Relaxed structures from a DFT study of BH2OC(CH3)(CHC(CH3)(O)) adsorbed on Ir(111)

They can include metastable forms and reference structures, such as a clean host or a free molecule. Learned potentials proposed many of the starting structures, and made any amorphous part.

A slab (BC5H9Ir96O2), relaxed in rev-vdW-DF2 with the first 64 atoms held:
113
Lattice="10.9144 0 0 -5.4572 9.4522 0 0 0 30" pbc="T T F"
Ir 1.364 0.788 6
Ir 4.093 0.788 6
Ir 6.822 0.788 6
Ir 9.55 0.788 6
Ir 0 3.151 6
Ir 2.729 3.151 6
Ir 5.457 3.151 6
Ir 8.186 3.151 6
Ir -1.364 5.514 6
Ir 1.364 5.514 6
Ir 4.093 5.514 6
Ir 6.822 5.514 6
Ir -2.729 7.877 6
Ir 0 7.877 6
Ir 2.729 7.877 6
Ir 5.457 7.877 6
Ir 0 0 8.228
Ir 2.729 0 8.228
Ir 5.457 0 8.228
Ir 8.186 0 8.228
Ir -1.364 2.363 8.228
Ir 1.364 2.363 8.228
Ir 4.093 2.363 8.228
Ir 6.822 2.363 8.228
Ir -2.729 4.726 8.228
Ir 0 4.726 8.228
Ir 2.729 4.726 8.228
Ir 5.457 4.726 8.228
Ir -4.093 7.089 8.228
Ir -1.364 7.089 8.228
Ir 1.364 7.089 8.228
Ir 4.093 7.089 8.228
Ir 0 1.575 10.456
Ir 2.729 1.575 10.456
Ir 5.457 1.575 10.456
Ir 8.186 1.575 10.456
Ir -1.364 3.938 10.456
Ir 1.364 3.938 10.456
Ir 4.093 3.938 10.456
Ir 6.822 3.938 10.456
Ir -2.729 6.301 10.456
Ir 0 6.301 10.456
Ir 2.729 6.301 10.456
Ir 5.457 6.301 10.456
Ir -4.093 8.665 10.456
Ir -1.364 8.665 10.456
Ir 1.364 8.665 10.456
Ir 4.093 8.665 10.456
Ir 1.364 0.788 12.684
Ir 4.093 0.788 12.684
Ir 6.822 0.788 12.684
Ir 9.55 0.788 12.684
Ir 0 3.151 12.684
Ir 2.729 3.151 12.684
Ir 5.457 3.151 12.684
Ir 8.186 3.151 12.684
Ir -1.364 5.514 12.684
Ir 1.364 5.514 12.684
Ir 4.093 5.514 12.684
Ir 6.822 5.514 12.684
Ir -2.729 7.877 12.684
Ir 0 7.877 12.684
Ir 2.729 7.877 12.684
Ir 5.457 7.877 12.684
Ir 0.021 0.003 14.893
Ir 2.761 -0.001 14.9
Ir 5.452 0.011 14.925
Ir 8.183 0.002 14.892
Ir -1.36 2.363 14.901
Ir 1.389 2.38 14.907
Ir 4.093 2.365 14.908
Ir 6.803 2.353 14.912
Ir 0.017 4.723 14.916
Ir 2.733 4.711 14.912
Ir 5.446 4.698 14.922
Ir 8.187 4.72 14.909
Ir -4.086 7.085 14.891
Ir -1.357 7.09 14.901
Ir 1.362 7.093 14.896
Ir 4.102 7.081 14.886
Ir 2.753 6.341 17.048
Ir 2.695 1.522 17.097
Ir 0.02 1.565 17.069
Ir 8.234 1.57 17.077
Ir -1.356 3.93 17.08
Ir 6.861 3.948 17.08
Ir -2.726 6.282 17.076
Ir 0.01 6.29 17.071
Ir 5.479 6.306 17.069
Ir 1.407 8.64 17.073
Ir -4.089 8.654 17.075
Ir 4.122 8.667 17.074
Ir 1.363 3.947 17.202
Ir 4.089 3.998 17.246
Ir -1.355 8.61 17.155
Ir 5.544 1.531 17.256
B 4.096 2.252 18.537
H 5.997 1.33 18.774
H -1.344 8.495 18.753
C 1.971 4.285 19.253
C 3.454 4.013 19.364
H 1.826 5.37 19.392
H 1.361 1.54 19.776
O 3.773 2.651 19.797
H 4.062 6.012 19.932
C 0.92 3.635 20.146
H 5.315 4.76 20.177
C 4.239 4.97 20.233
O -0.02 4.332 20.507
C 1.032 2.199 20.592
H 0.061 1.875 20.986
H 3.91 4.841 21.28
H 1.795 2.124 21.383

A slab (BC5H9Ir96O2), relaxed in rev-vdW-DF2 with the first 64 atoms held:
113
Lattice="10.9144 0 0 -5.4572 9.4522 0 0 0 30" pbc="T T F"
Ir 1.364 0.788 6
Ir 4.093 0.788 6
Ir 6.822 0.788 6
Ir 9.55 0.788 6
Ir 0 3.151 6
Ir 2.729 3.151 6
Ir 5.457 3.151 6
Ir 8.186 3.151 6
Ir -1.364 5.514 6
Ir 1.364 5.514 6
Ir 4.093 5.514 6
Ir 6.822 5.514 6
Ir -2.729 7.877 6
Ir 0 7.877 6
Ir 2.729 7.877 6
Ir 5.457 7.877 6
Ir 0 0 8.228
Ir 2.729 0 8.228
Ir 5.457 0 8.228
Ir 8.186 0 8.228
Ir -1.364 2.363 8.228
Ir 1.364 2.363 8.228
Ir 4.093 2.363 8.228
Ir 6.822 2.363 8.228
Ir -2.729 4.726 8.228
Ir 0 4.726 8.228
Ir 2.729 4.726 8.228
Ir 5.457 4.726 8.228
Ir -4.093 7.089 8.228
Ir -1.364 7.089 8.228
Ir 1.364 7.089 8.228
Ir 4.093 7.089 8.228
Ir 0 1.575 10.456
Ir 2.729 1.575 10.456
Ir 5.457 1.575 10.456
Ir 8.186 1.575 10.456
Ir -1.364 3.938 10.456
Ir 1.364 3.938 10.456
Ir 4.093 3.938 10.456
Ir 6.822 3.938 10.456
Ir -2.729 6.301 10.456
Ir 0 6.301 10.456
Ir 2.729 6.301 10.456
Ir 5.457 6.301 10.456
Ir -4.093 8.665 10.456
Ir -1.364 8.665 10.456
Ir 1.364 8.665 10.456
Ir 4.093 8.665 10.456
Ir 1.364 0.788 12.684
Ir 4.093 0.788 12.684
Ir 6.822 0.788 12.684
Ir 9.55 0.788 12.684
Ir 0 3.151 12.684
Ir 2.729 3.151 12.684
Ir 5.457 3.151 12.684
Ir 8.186 3.151 12.684
Ir -1.364 5.514 12.684
Ir 1.364 5.514 12.684
Ir 4.093 5.514 12.684
Ir 6.822 5.514 12.684
Ir -2.729 7.877 12.684
Ir 0 7.877 12.684
Ir 2.729 7.877 12.684
Ir 5.457 7.877 12.684
Ir -0.001 0.002 14.905
Ir 2.715 0.004 14.915
Ir 1.378 2.339 14.896
Ir 6.833 2.347 14.91
Ir 9.539 2.332 14.91
Ir 4.096 2.359 14.893
Ir -2.726 4.721 14.899
Ir 0.008 4.709 14.89
Ir 2.733 4.729 14.892
Ir 5.463 4.73 14.905
Ir -4.093 7.106 14.905
Ir -1.364 7.093 14.888
Ir 1.377 7.101 14.917
Ir 4.11 7.116 14.922
Ir 0.002 9.45 14.903
Ir 2.738 9.449 14.938
Ir 5.459 1.605 17.047
Ir 0.033 1.648 17.094
Ir -1.347 3.926 17.073
Ir 1.377 3.946 17.073
Ir 6.836 3.94 17.079
Ir 4.106 3.951 17.074
Ir -2.698 6.259 17.074
Ir 0.004 6.268 17.067
Ir 2.746 6.276 17.071
Ir 5.472 6.261 17.077
Ir -1.345 8.636 17.053
Ir 1.34 8.628 17.126
Ir 2.782 1.597 17.155
Ir 8.177 1.572 17.223
Ir -4.005 8.608 17.235
Ir 4.073 8.638 17.237
B 0.152 0.089 18.521
H -3.602 8.292 18.749
H 2.875 1.636 18.754
O 0.921 9.03 19.2
C 8.35 0.895 19.306
C 3.808 9.125 19.332
C 6.964 0.62 19.643
O 10.586 0.143 19.791
H 8.781 1.73 19.874
H 2.523 7.456 19.912
H 4.27 7.207 20.166
C 3.457 7.943 20.214
H 5.137 1.377 20.481
H 6.516 2.539 20.488
C 6.221 1.488 20.61
H 3.367 8.291 21.259
H 6.493 1.181 21.635

A slab (BC5H9Ir96O2), relaxed in rev-vdW-DF2 with the first 64 atoms held:
113
Lattice="10.9144 0 0 -5.4572 9.4522 0 0 0 30" pbc="T T F"
Ir 1.364 0.788 6
Ir 4.093 0.788 6
Ir 6.822 0.788 6
Ir 9.55 0.788 6
Ir 0 3.151 6
Ir 2.729 3.151 6
Ir 5.457 3.151 6
Ir 8.186 3.151 6
Ir -1.364 5.514 6
Ir 1.364 5.514 6
Ir 4.093 5.514 6
Ir 6.822 5.514 6
Ir -2.729 7.877 6
Ir 0 7.877 6
Ir 2.729 7.877 6
Ir 5.457 7.877 6
Ir 0 0 8.228
Ir 2.729 0 8.228
Ir 5.457 0 8.228
Ir 8.186 0 8.228
Ir -1.364 2.363 8.228
Ir 1.364 2.363 8.228
Ir 4.093 2.363 8.228
Ir 6.822 2.363 8.228
Ir -2.729 4.726 8.228
Ir 0 4.726 8.228
Ir 2.729 4.726 8.228
Ir 5.457 4.726 8.228
Ir -4.093 7.089 8.228
Ir -1.364 7.089 8.228
Ir 1.364 7.089 8.228
Ir 4.093 7.089 8.228
Ir 0 1.575 10.456
Ir 2.729 1.575 10.456
Ir 5.457 1.575 10.456
Ir 8.186 1.575 10.456
Ir -1.364 3.938 10.456
Ir 1.364 3.938 10.456
Ir 4.093 3.938 10.456
Ir 6.822 3.938 10.456
Ir -2.729 6.301 10.456
Ir 0 6.301 10.456
Ir 2.729 6.301 10.456
Ir 5.457 6.301 10.456
Ir -4.093 8.665 10.456
Ir -1.364 8.665 10.456
Ir 1.364 8.665 10.456
Ir 4.093 8.665 10.456
Ir 1.364 0.788 12.684
Ir 4.093 0.788 12.684
Ir 6.822 0.788 12.684
Ir 9.55 0.788 12.684
Ir 0 3.151 12.684
Ir 2.729 3.151 12.684
Ir 5.457 3.151 12.684
Ir 8.186 3.151 12.684
Ir -1.364 5.514 12.684
Ir 1.364 5.514 12.684
Ir 4.093 5.514 12.684
Ir 6.822 5.514 12.684
Ir -2.729 7.877 12.684
Ir 0 7.877 12.684
Ir 2.729 7.877 12.684
Ir 5.457 7.877 12.684
Ir 2.732 0.016 14.914
Ir 5.459 0.007 14.909
Ir -1.362 2.364 14.896
Ir 1.376 2.37 14.912
Ir 4.099 2.369 14.896
Ir 6.813 2.357 14.901
Ir 0.015 4.721 14.903
Ir 2.736 4.716 14.933
Ir 5.445 4.706 14.906
Ir 8.18 4.715 14.898
Ir -1.362 7.097 14.9
Ir 1.375 7.077 14.916
Ir 4.087 7.07 14.919
Ir 6.817 7.078 14.893
Ir -5.453 9.448 14.89
Ir 2.728 9.446 14.889
Ir 2.698 1.535 17.101
Ir -0.009 1.555 17.071
Ir 8.222 1.565 17.071
Ir -1.367 3.927 17.076
Ir 6.842 3.936 17.072
Ir -2.727 6.289 17.079
Ir -0.029 6.297 17.058
Ir 2.754 6.305 17.14
Ir 5.484 6.28 17.074
Ir -4.108 8.626 17.072
Ir -1.357 8.622 17.12
Ir 1.403 8.644 17.065
Ir 4.111 8.667 17.072
Ir 5.525 1.548 17.184
Ir 1.348 3.94 17.17
Ir 4.101 3.912 17.185
B 4.223 0.993 18.794
H 5.612 1.512 18.858
C 3.441 3.425 19.129
O 3.229 1.945 19.234
C 1.999 3.935 19.226
O 2.446 6.295 19.241
H -1.215 9.41 19.445
C 1.84 5.296 19.731
H 1.381 3.225 19.797
H 5.363 3.38 20.139
H 4.507 4.929 20.244
C 4.372 3.839 20.255
H -0.072 5.16 20.637
C 0.929 5.546 20.892
H 0.866 6.617 21.114
H 3.948 3.534 21.229
H 1.272 4.988 21.777
